Relaxed surfaces of WN2Zn (P63mc)

Miller indices refer to the conventional cell with roughly a = 2.9 Å, c = 11.5 Å. A slab's termination, or an adsorbate's site, needn't be the most stable one. Unless it was free, the lattice is the bulk crystal's, which may come from another functional.

A (0001) slab (4 N, 2 W and 2 Zn atoms), relaxed in r2SCAN with the first 3 atoms held:
8
Lattice="2.9261 0 0 -1.4631 2.5341 0 0 0 24.8366" pbc="T T F"
Zn 0 1.689 11.802
N 1.463 0.845 13.034
W 0 0 14.368
N 0 1.689 7.587
W 0 0 8.645
N 0 1.689 9.926
N 1.463 0.845 15.55
Zn 1.463 0.845 17.528

A (10-10) slab (20 N, 10 W and 10 Zn atoms), relaxed in r2SCAN with the first 16 atoms held:
40
Lattice="2.9261 0 0 0 11.3283 0 0 0 27.4105" pbc="T T F"
Zn 1.463 0.326 11.594
N 1.463 7.222 11.594
N 1.463 9.771 11.594
W 0 2.892 12.438
W 0 8.556 12.438
N 1.463 1.557 13.283
N 1.463 4.106 13.283
Zn 1.463 5.99 13.283
Zn 0 0.326 14.128
N 0 7.222 14.128
N 0 9.771 14.128
W 1.463 2.892 14.972
W 1.463 8.556 14.972
N 0 1.557 15.817
N 0 4.106 15.817
Zn 0 5.99 15.817
W 0 2.904 7.488
N 1.463 1.609 8.204
N 1.463 4.165 8.159
Zn 1.463 6.069 8.349
Zn 0 0.256 8.732
N 0 7.177 9.096
N 0 9.763 9.13
W 1.463 2.9 9.927
W 1.463 8.612 9.884
Zn 0 5.994 10.735
N 0 1.586 10.754
N 0 4.097 10.775
N 1.463 9.761 16.636
Zn 1.463 0.33 16.675
N 1.463 7.25 16.656
W 0 2.948 17.526
W 0 8.564 17.484
N 1.463 1.512 18.314
N 1.463 4.099 18.28
Zn 1.463 5.92 18.679
Zn 0 0.405 19.061
N 0 7.274 19.206
N 0 9.829 19.252
W 1.463 8.568 19.923

A (0001) slab (8 N, 4 W and 4 Zn atoms), relaxed in r2SCAN with the first 6 atoms held:
16
Lattice="2.9261 0 0 0 5.0682 0 0 0 26.0683" pbc="T T F"
N 0 1.689 11.151
N 1.463 4.224 11.151
Zn 0 1.689 13.034
Zn 1.463 4.224 13.034
N 1.463 0.845 14.266
N 0 3.379 14.266
Zn 1.463 0.775 7.506
N 0 1.645 8.665
N 1.463 4.269 8.735
W 1.463 2.557 9.892
W 0 5.054 9.966
W 1.463 2.543 15.569
W 0 5.055 15.646
N 1.463 0.902 16.848
N 0 3.346 16.794
Zn 0 1.799 18.119

A (10-11) slab (20 N, 10 W and 10 Zn atoms), relaxed in r2SCAN with the first 15 atoms held:
40
Lattice="2.9261 0 0 1.4631 11.6083 0 0 0 27.2258" pbc="T T F"
Zn 2.926 5.108 11.344
W 2.926 1.716 12.316
N 1.463 6.125 12.437
N 1.463 0.229 12.849
N 1.463 8.613 12.993
N 1.463 2.717 13.405
Zn 1.463 10.451 13.404
W 2.926 7.243 13.552
Zn 1.463 4.555 13.817
W 1.463 1.162 14.789
N 2.926 5.572 14.91
N 1.463 11.284 15.322
N 2.926 8.06 15.466
N 2.926 2.163 15.878
Zn 2.926 9.898 15.877
W 2.926 2.911 7.513
N 1.463 1.462 7.868
Zn 1.463 11.561 7.957
N 1.463 9.655 8.068
N 1.463 3.984 8.468
Zn 1.463 6.011 8.501
W 2.926 8.424 8.704
W 1.463 2.316 9.855
N 2.926 6.704 10.034
N 2.926 0.841 10.362
N 2.926 9.174 10.545
Zn 2.926 11.063 10.785
N 2.926 3.266 10.961
W 1.463 7.784 11.1
W 1.463 6.712 15.989
Zn 2.926 3.913 16.448
N 1.463 5.047 17.234
W 2.926 0.653 17.327
N 2.926 10.655 17.763
N 1.463 7.388 18.219
N 1.463 1.639 18.322
Zn 1.463 9.343 18.252
W 2.926 5.944 18.402
Zn 1.463 3.3 19.308
N 2.926 4.623 19.675

A (10-13) slab (40 N, 20 W and 20 Zn atoms), relaxed in r2SCAN with the first 32 atoms held:
80
Lattice="5.8523 0 0 1.4631 13.6428 0 0 0 25.261" pbc="T T F"
W 2.926 4.28 10.919
W 5.852 4.28 10.919
N 1.463 5.76 10.895
N 4.389 5.76 10.895
N 1.463 12.346 11.245
N 4.389 12.346 11.245
N 2.926 2.231 11.578
N 5.852 2.231 11.578
Zn 1.463 7.323 11.944
Zn 4.389 7.323 11.944
N 2.926 8.817 11.929
N 5.852 8.817 11.929
W 1.463 10.396 11.971
W 4.389 10.396 11.971
Zn 2.926 0.267 12.295
Zn 5.852 0.267 12.295
W 1.463 2.868 13.023
W 4.389 2.868 13.023
N 2.926 4.347 12.999
N 5.852 4.347 12.999
N 2.926 10.934 13.349
N 5.852 10.934 13.349
N 1.463 0.819 13.683
N 4.389 0.819 13.683
Zn 2.926 5.911 14.048
Zn 5.852 5.911 14.048
N 1.463 7.405 14.033
N 4.389 7.405 14.033
W 2.926 8.983 14.075
W 5.852 8.983 14.075
Zn 2.926 12.497 14.399
Zn 5.852 12.497 14.399
Zn 1.487 1.47 6.707
Zn 2.912 8.261 7.325
N 5.843 4.975 7.612
Zn 5.726 3.039 7.703
Zn 1.449 10.198 7.685
Zn 4.389 10.183 7.693
N 2.898 11.807 7.736
N 5.854 11.789 7.732
N 2.919 6.456 7.916
W 4.385 13.214 7.855
W 1.449 13.26 7.87
W 1.385 5.665 8.815
W 4.463 5.695 8.823
N 5.848 7.075 8.989
N 1.475 0.146 9.208
N 4.353 0.193 9.157
N 1.471 3.734 9.526
N 4.393 3.729 9.499
Zn 5.861 8.81 9.756
N 1.415 10.332 9.838
N 4.434 10.331 9.835
W 2.922 11.801 9.878
W 5.851 11.852 9.899
Zn 1.462 1.835 10.044
Zn 4.345 1.837 10.069
W 2.911 1.459 15.134
W 5.868 1.458 15.134
N 1.462 2.914 15.153
N 4.391 2.901 15.161
N 1.452 9.491 15.47
N 4.4 9.49 15.471
N 1.465 13.043 15.629
N 4.387 13.044 15.629
N 2.927 5.89 16.042
Zn 1.456 4.579 16.093
Zn 4.396 4.57 16.092
N 5.851 5.921 16.069
W 1.481 7.597 16.305
W 4.371 7.594 16.304
Zn 1.286 10.848 16.954
Zn 4.566 10.845 16.955
W 5.852 13.588 17.049
W 2.926 13.482 17.057
N 2.943 1.177 17.288
N 5.836 1.177 17.287
N 5.852 8.091 17.384
N 2.926 7.985 17.456
N 2.927 11.773 17.758
